Relaxed point defects in Sc2AlRuFe2 (Cmcm)

Each is one defect in a periodic cell, named by the atoms that it adds and removes. Nearby atoms may have rearranged, and its site needn't be the most stable one. Unless it was free, the lattice is the bulk crystal's, which may come from another functional.

One Sc vacancy (Al8Fe16Ru8Sc15, net moment 0.6 μB), relaxed in r2SCAN:
47
Lattice="5.0837 0 -8.1812 5.0837 0 8.1812 -5.0837 -9.0529 0" pbc="T T T"
Al 2.537 -4.543 -8.169
Fe 1.328 -8.322 -6.122
Ru 2.596 -6.097 -6.112
Fe 3.855 -3.744 -6.135
Ru 5.084 -1.567 -6.125
Sc 0 -6.034 -4.89
Sc 2.548 -1.501 -4.609
Al 0 -9.039 -4.08
Al 2.535 -4.527 -4.086
Sc 2.533 -7.541 -3.548
Sc 5.084 -3.035 -3.531
Fe -1.238 -5.314 -2.053
Fe 1.238 -5.314 -2.053
Fe 3.845 -5.308 -2.08
Ru 0 -7.479 -2.049
Ru 2.552 -2.969 -2.031
Fe 1.312 -0.782 -2.036
Fe 3.773 -0.77 -2.037
Fe 6.395 -0.77 -2.037
Sc -2.66 -7.484 -0.485
Sc 2.66 -7.484 -0.485
Sc 5.084 -3.114 -0.489
Sc 0 -3.042 -0.528
Al 0 -9.034 -0.005
Al 2.547 -4.543 0.012
Al 0 -0.017 0.001
Sc 0 -6.054 0.512
Sc 2.548 -1.494 0.529
Sc 7.619 -1.494 0.529
Fe -1.307 -8.288 2.043
Fe 1.307 -8.288 2.043
Fe 1.228 -3.744 2.046
Ru 5.084 -1.573 2.044
Fe 3.756 -8.322 2.059
Ru 2.488 -6.097 2.069
Fe 3.816 -3.716 2.07
Fe 6.352 -3.716 2.07
Sc 0 -6.028 3.553
Sc 2.536 -1.501 3.572
Al 2.549 -4.527 4.096
Al 5.084 -0.007 4.087
Sc 2.551 -7.541 4.633
Sc 5.084 -3.047 4.618
Ru 0 -7.501 6.086
Fe 1.239 -5.308 6.101
Fe 3.772 -0.782 6.146
Ru 2.531 -2.969 6.151

One Fe vacancy (Al8Fe15Ru8Sc16, net moment 0.6 μB), relaxed in r2SCAN:
47
Lattice="5.0837 0 -8.1812 5.0837 0 8.1812 -5.0837 -9.0529 0" pbc="T T T"
Al 5.079 -0.018 -8.154
Ru 2.567 -6.082 -6.136
Fe 3.854 -3.751 -6.136
Ru 5.079 -1.588 -6.136
Sc 0.001 -5.993 -4.613
Sc 2.524 -1.501 -4.613
Al 2.541 -4.526 -4.083
Al 5.079 -0.018 -4.117
Sc 5.086 -3.031 -3.557
Sc 2.561 -7.523 -3.529
Ru 0.012 -7.487 -2.086
Fe -1.222 -5.293 -2.05
Fe 3.766 -0.766 -2.054
Fe 6.395 -0.756 -2.072
Fe 1.235 -5.293 -2.049
Fe 3.862 -5.293 -2.04
Ru 2.544 -2.954 -2.041
Fe 1.311 -0.756 -2.019
Sc -2.523 -7.523 -0.562
Sc 2.551 -7.551 -0.517
Sc 0.002 -3.031 -0.534
Sc 5.086 -3.02 -0.538
Al -0.018 -9.047 -0.026
Al 2.543 -4.537 -0.008
Sc -0.008 -6.028 0.525
Sc 5.084 -5.993 0.522
Sc 2.543 -1.542 0.505
Sc 7.608 -1.501 0.522
Fe 1.279 -8.285 2.045
Fe 3.723 -8.318 2.045
Fe -1.269 -8.234 2.045
Ru 2.56 -6.104 2.045
Fe 1.256 -3.775 2.045
Fe 3.845 -3.76 2.045
Fe 6.294 -3.735 2.045
Ru 5.05 -1.554 2.045
Sc -0.008 -6.028 3.566
Sc 2.543 -1.542 3.586
Al -0.018 -9.047 4.117
Al 2.543 -4.537 4.099
Sc 2.551 -7.551 4.608
Sc 5.086 -3.02 4.628
Fe 1.235 -5.293 6.139
Ru 2.544 -2.954 6.132
Fe 3.766 -0.766 6.144
Ru 0.012 -7.487 6.177
Al 2.541 -4.526 8.174

One Ru vacancy (Al8Fe16Ru7Sc16, net moment 1.2 μB), relaxed in r2SCAN:
47
Lattice="5.0837 0 -8.1812 5.0837 0 8.1812 -5.0837 -9.0529 0" pbc="T T T"
Fe 1.323 -8.3 -6.136
Ru 2.541 -6.1 -6.136
Fe 3.834 -3.751 -6.136
Ru 5.084 -1.573 -6.136
Sc 0 -6.019 -4.616
Sc 2.574 -1.491 -4.59
Al 2.54 -4.523 -4.077
Al 5.084 -0.002 -4.087
Sc 2.549 -7.56 -3.56
Sc 5.084 -3.042 -3.58
Ru 0 -7.467 -2.076
Fe 1.307 -0.772 -2.056
Fe -1.232 -5.297 -2.041
Fe 1.232 -5.297 -2.041
Fe 3.852 -5.297 -2.05
Ru 2.542 -2.955 -2.045
Fe 3.776 -0.772 -2.035
Fe 6.391 -0.772 -2.035
Sc 5.084 -3.061 -0.594
Sc -2.534 -7.56 -0.531
Sc 2.534 -7.56 -0.531
Sc 0 -3.042 -0.511
Al 0 -9.014 -0.026
Al 2.544 -4.523 -0.013
Sc 0 -6.034 0.526
Sc 5.084 -6.019 0.526
Sc 2.509 -1.491 0.499
Sc 7.658 -1.491 0.499
Fe -1.294 -8.267 2.045
Fe 1.294 -8.267 2.045
Fe 3.761 -8.3 2.045
Ru 2.543 -6.1 2.045
Fe 1.249 -3.751 2.045
Fe 3.84 -3.811 2.045
Fe 6.328 -3.811 2.045
Sc 0 -6.034 3.565
Sc 2.509 -1.491 3.592
Al 0 -9.014 4.116
Al 2.544 -4.523 4.104
Sc 2.534 -7.56 4.621
Sc 5.084 -3.061 4.685
Fe 1.232 -5.297 6.131
Ru 2.542 -2.955 6.136
Fe 3.776 -0.772 6.126
Ru 0 -7.467 6.167
Al 2.54 -4.523 8.168
Al 5.084 -0.002 8.177

One Al vacancy (Al7Fe16Ru8Sc16), relaxed in r2SCAN:
47
Lattice="5.0837 0 -8.1812 5.0837 0 8.1812 -5.0837 -9.0529 0" pbc="T T T"
Ru 5.084 -1.543 -6.155
Fe 1.288 -8.304 -6.128
Ru 2.532 -6.104 -6.141
Fe 3.854 -3.751 -6.145
Sc 0 -6.036 -4.624
Sc 2.544 -1.492 -4.619
Al 2.542 -4.526 -4.091
Al 5.084 -0.002 -4.077
Sc 2.544 -7.561 -3.563
Sc 5.084 -3.013 -3.57
Fe 1.288 -0.748 -2.052
Ru 0 -7.485 -2.036
Fe -1.23 -5.3 -2.045
Fe 1.23 -5.3 -2.045
Fe 3.854 -5.301 -2.036
Ru 2.532 -2.949 -2.04
Fe 3.759 -0.761 -2.03
Fe 6.408 -0.761 -2.03
Sc -2.562 -7.549 -0.53
Sc 2.562 -7.549 -0.53
Sc 0 -3.042 -0.532
Sc 5.084 -3.016 -0.528
Al -2.542 -4.526 0
Al 2.542 -4.526 0
Al 5.084 0 0
Sc 0 -6.036 0.527
Sc 5.084 -6.011 0.532
Sc 2.522 -1.504 0.53
Sc 7.646 -1.504 0.53
Fe -1.325 -8.292 2.03
Fe 1.325 -8.292 2.03
Ru 2.551 -6.104 2.04
Fe 1.23 -3.751 2.036
Fe 3.853 -3.752 2.045
Fe 6.314 -3.752 2.045
Ru 5.084 -1.568 2.036
Fe 3.795 -8.304 2.053
Sc 0 -6.039 3.57
Sc 2.54 -1.492 3.562
Al 0 -9.051 4.077
Al 2.541 -4.526 4.091
Sc 2.54 -7.561 4.619
Sc 5.084 -3.016 4.623
Fe 1.23 -5.301 6.145
Ru 2.551 -2.949 6.141
Fe 3.796 -0.748 6.129
Ru 0 -7.509 6.155
